Relaxed surfaces of RuAl (Pm-3m)

Miller indices refer to the conventional cell with roughly a = 3.0 Å. A slab's termination, or an adsorbate's site, needn't be the most stable one. Unless it was free, the lattice is the bulk crystal's, which may come from another functional.

A (110) slab (4 Al and 4 Ru atoms), relaxed in r2SCAN:
8
Lattice="2.9823 0 0 0 4.2176 0 0 0 20.7464" pbc="T T F"
Ru 0 0 7.216
Al 1.491 2.109 7.248
Al 1.491 0 9.315
Ru 0 2.109 9.338
Ru 0 0 11.409
Al 1.491 2.109 11.431
Al 1.491 0 13.498
Ru 0 2.109 13.53

A (110) slab with H added as an adsorbate (8 Al, 1 H and 8 Ru atoms), relaxed in r2SCAN with the first 8 atoms held:
17
Lattice="2.9823 4.2176 0 -2.9823 4.2176 0 0 0 20.7464" pbc="T T F"
Ru 0 0 5.966
Al -1.491 2.109 5.998
Al 1.491 2.109 5.998
Ru 0 4.218 5.966
Ru 0 2.109 8.088
Al -1.491 4.218 8.065
Al 1.491 4.218 8.065
Ru 0 6.326 8.088
Ru -0.002 0.005 10.15
Ru 0.002 4.223 10.15
Al -1.491 2.113 10.21
Al 1.491 2.119 10.18
Al -1.491 4.226 12.21
Al 1.491 4.253 12.223
Ru 0.038 2.121 12.327
Ru -0.038 6.339 12.327
H -1.491 2.505 13.207

A (110) slab with H added as an adsorbate (8 Al, 1 H and 8 Ru atoms), relaxed in r2SCAN with the first 8 atoms held:
17
Lattice="2.9823 4.2176 0 -2.9823 4.2176 0 0 0 20.7464" pbc="T T F"
Ru 0 0 5.966
Al -1.491 2.109 5.998
Al 1.491 2.109 5.998
Ru 0 4.218 5.966
Ru 0 2.109 8.088
Al -1.491 4.218 8.065
Al 1.491 4.218 8.065
Ru 0 6.326 8.088
Ru 0 4.198 10.172
Al -1.533 6.261 10.154
Al 1.533 6.261 10.153
Ru 0 8.345 10.219
Ru 0.001 6.473 12.197
Ru 0 2.164 12.293
Al -1.407 4.315 12.321
Al 1.407 4.313 12.32
H 0.008 3.21 13.576

A (110) slab with CO added as an adsorbate (8 Al, 1 C, 1 O and 8 Ru atoms), relaxed in r2SCAN with the first 8 atoms held:
18
Lattice="2.9823 4.2176 0 -2.9823 4.2176 0 0 0 20.7464" pbc="T T F"
Ru 0 0 5.966
Al -1.491 2.109 5.998
Al 1.491 2.109 5.998
Ru 0 4.218 5.966
Ru 0 2.109 8.088
Al -1.491 4.218 8.065
Al 1.491 4.218 8.065
Ru 0 6.326 8.088
Ru 0 0.015 10.172
Ru 0 4.196 10.174
Al -1.465 6.323 10.177
Al 1.465 6.323 10.177
Ru 0 2.098 12.21
Al -1.493 4.205 12.279
Al 1.493 4.205 12.279
Ru 0 6.314 12.44
C 0 6.304 14.312
O 0 6.299 15.463

A (110) slab with CO added as an adsorbate (8 Al, 1 C, 1 O and 8 Ru atoms), relaxed in r2SCAN with the first 8 atoms held:
18
Lattice="2.9823 4.2176 0 -2.9823 4.2176 0 0 0 20.7464" pbc="T T F"
Ru 0 0 5.966
Al -1.491 2.109 5.998
Al 1.491 2.109 5.998
Ru 0 4.218 5.966
Ru 0 2.109 8.088
Al -1.491 4.218 8.065
Al 1.491 4.218 8.065
Ru 0 6.326 8.088
Al -1.49 2.11 10.131
Ru 0 0.001 10.169
Al 1.491 2.11 10.209
Ru 0 4.219 10.169
Al -1.492 4.204 12.238
Al 1.49 4.236 12.236
Ru -0.013 2.112 12.35
Ru 0.01 6.329 12.349
C -1.486 6.325 13.725
O 1.482 2.106 14.905

A (110) slab (8 Al and 8 Ru atoms), relaxed in HSE06+D4 with the first 8 atoms held:
16
Lattice="2.9823 4.2176 0 -2.9823 4.2176 0 0 0 20.7464" pbc="T T F"
Ru 0 0 5.966
Al -1.491 2.109 5.998
Al 1.491 2.109 5.998
Ru 0 4.218 5.966
Ru 0 2.109 8.088
Al -1.491 4.218 8.065
Al 1.491 4.218 8.065
Ru 0 6.326 8.088
Ru 0 0 10.123
Ru 0 4.218 10.123
Al -1.491 2.109 10.154
Al 1.491 2.109 10.154
Al -1.491 4.218 12.138
Al 1.491 4.218 12.138
Ru 0 2.109 12.252
Ru 0 6.326 12.252

A (110) slab with H added as an adsorbate (8 Al, 1 H and 8 Ru atoms), relaxed in HSE06+D4 with the first 8 atoms held:
17
Lattice="2.9823 4.2176 0 -2.9823 4.2176 0 0 0 20.7464" pbc="T T F"
Ru 0 0 5.966
Al -1.491 2.109 5.998
Al 1.491 2.109 5.998
Ru 0 4.218 5.966
Ru 0 2.109 8.088
Al -1.491 4.218 8.065
Al 1.491 4.218 8.065
Ru 0 6.326 8.088
Al 1.491 2.117 10.148
Ru 0.002 4.219 10.121
Ru 2.981 4.219 10.121
Al -1.491 2.11 10.17
Al -1.491 4.206 12.087
Al 1.491 4.257 12.103
Ru 0.049 2.114 12.308
Ru -0.049 6.331 12.308
H -1.491 2.468 13.105

A (110) slab with CO added as an adsorbate (8 Al, 1 C, 1 O and 8 Ru atoms), relaxed in HSE06+D4 with the first 8 atoms held:
18
Lattice="2.9823 4.2176 0 -2.9823 4.2176 0 0 0 20.7464" pbc="T T F"
Ru 0 0 5.966
Al -1.491 2.109 5.998
Al 1.491 2.109 5.998
Ru 0 4.218 5.966
Ru 0 2.109 8.088
Al -1.491 4.218 8.065
Al 1.491 4.218 8.065
Ru 0 6.326 8.088
Al -1.475 2.109 10.136
Al 1.475 2.109 10.136
Ru 0 4.22 10.14
Ru 0 8.433 10.14
Ru 0 2.108 12.203
Al -1.491 4.217 12.172
Al 1.491 4.217 12.172
Ru 0 6.326 12.339
C 0 6.321 14.195
O 0 6.318 15.34
